Relaxed crystal structures

Ni3(PO4)2 (Cmce), relaxed in HSE06:
{"group": "Cmce", "cell": {"a": 5.809, "b": 10.947, "c": 7.91}, "sites": [["Ni", "4a", 0, 0, 0], ["Ni", "8e", 0.25, 0.1354, 0.25], ["P", "8f", 0, 0.1233, 0.6163], ["O", "8f", 0, 0.0101, 0.7422], ["O", "8f", 0, 0.2409, 0.7225], ["O", "16g", 0.2184, 0.1196, 0.5075]]}

Mg3(AsO4)2 (Cmce), relaxed in HSE06:
{"group": "Cmce", "cell": {"a": 6.032, "b": 11.307, "c": 8.197}, "sites": [["Mg", "4a", 0, 0, 0], ["Mg", "8e", 0.25, 0.1395, 0.25], ["As", "8f", 0, 0.1206, 0.6154], ["O", "8f", 0, 0.0013, 0.7487], ["O", "8f", 0, 0.2457, 0.7258], ["O", "16g", 0.2299, 0.1181, 0.4998]]}

Co3(PO4)2 (Cmce), relaxed in HSE06:
{"group": "Cmce", "cell": {"a": 5.909, "b": 11.193, "c": 7.919}, "sites": [["Co", "4a", 0, 0, 0], ["Co", "8e", 0.25, 0.1416, 0.25], ["P", "8f", 0, 0.121, 0.6151], ["O", "8f", 0, 0.0122, 0.7402], ["O", "8f", 0, 0.2374, 0.7181], ["O", "16g", 0.215, 0.1182, 0.5052]]}

Cr3Si2O8 (Cmce), relaxed in HSE06:
{"group": "Cmce", "cell": {"a": 5.808, "b": 10.754, "c": 8.225}, "sites": [["Cr", "4a", 0, 0, 0], ["Cr", "8e", 0.25, 0.1279, 0.25], ["Si", "8f", 0, 0.1278, 0.6034], ["O", "8f", 0, 0.0043, 0.7296], ["O", "8f", 0, 0.2507, 0.7244], ["O", "16g", 0.2307, 0.1235, 0.4916]]}

Fe3Ge2O8 (Cmce), relaxed in HSE06:
{"group": "Cmce", "cell": {"a": 6.049, "b": 11.295, "c": 8.269}, "sites": [["Fe", "4a", 0, 0, 0], ["Fe", "8e", 0.25, 0.134, 0.25], ["Ge", "8f", 0, 0.1243, 0.6084], ["O", "8f", 0, -0.0003, 0.7461], ["O", "8f", 0, 0.2523, 0.731], ["O", "16g", 0.2372, 0.1202, 0.4885]]}

V3(PO4)2 (Cmce), relaxed in HSE06:
{"group": "Cmce", "cell": {"a": 5.894, "b": 11.191, "c": 8.118}, "sites": [["V", "4a", 0, 0, 0], ["V", "8e", 0.25, 0.1299, 0.25], ["P", "8f", 0, 0.1246, 0.6173], ["O", "8f", 0, 0.0139, 0.7392], ["O", "8f", 0, 0.2386, 0.7219], ["O", "16g", 0.2143, 0.1194, 0.5108]]}

Zn3(AsO4)2 (Cmce), relaxed in HSE06:
{"group": "Cmce", "cell": {"a": 6.118, "b": 11.556, "c": 8.123}, "sites": [["Zn", "4a", 0, 0, 0], ["Zn", "8e", 0.25, 0.145, 0.25], ["As", "8f", 0, 0.1202, 0.6148], ["O", "8f", 0, 0.0043, 0.7481], ["O", "8f", 0, 0.2434, 0.7267], ["O", "16g", 0.2286, 0.1186, 0.4989]]}

Be2Ti3O8 (Cmce), relaxed in r2SCAN:
{"group": "Cmce", "cell": {"a": 5.787, "b": 10.944, "c": 7.755}, "sites": [["Ti", "4a", 0, 0, 0], ["Ti", "8e", 0.25, 0.1534, 0.25], ["Be", "8f", 0, 0.1126, 0.6088], ["O", "8f", 0, -0.0129, 0.7512], ["O", "8f", 0, 0.2381, 0.7314], ["O", "16g", 0.2411, 0.1174, 0.4927]]}

Mg3(PO4)2 (Cmce), relaxed in HSE06:
{"group": "Cmce", "cell": {"a": 5.921, "b": 10.944, "c": 7.925}, "sites": [["Mg", "4a", 0, 0, 0], ["Mg", "8e", 0.25, 0.142, 0.25], ["P", "8f", 0, 0.1208, 0.6156], ["O", "8f", 0, 0.0087, 0.7428], ["O", "8f", 0, 0.2401, 0.7182], ["O", "16g", 0.2142, 0.1181, 0.507]]}

Mg3(PO4)2 (Cmce), relaxed in r2SCAN:
{"group": "Cmce", "cell": {"a": 5.905, "b": 10.929, "c": 7.929}, "sites": [["Mg", "4a", 0, 0, 0], ["Mg", "8e", 0.25, 0.1412, 0.25], ["P", "8f", 0, 0.1211, 0.6159], ["O", "8f", 0, 0.008, 0.7429], ["O", "8f", 0, 0.2402, 0.7196], ["O", "16g", 0.2153, 0.1186, 0.5072]]}
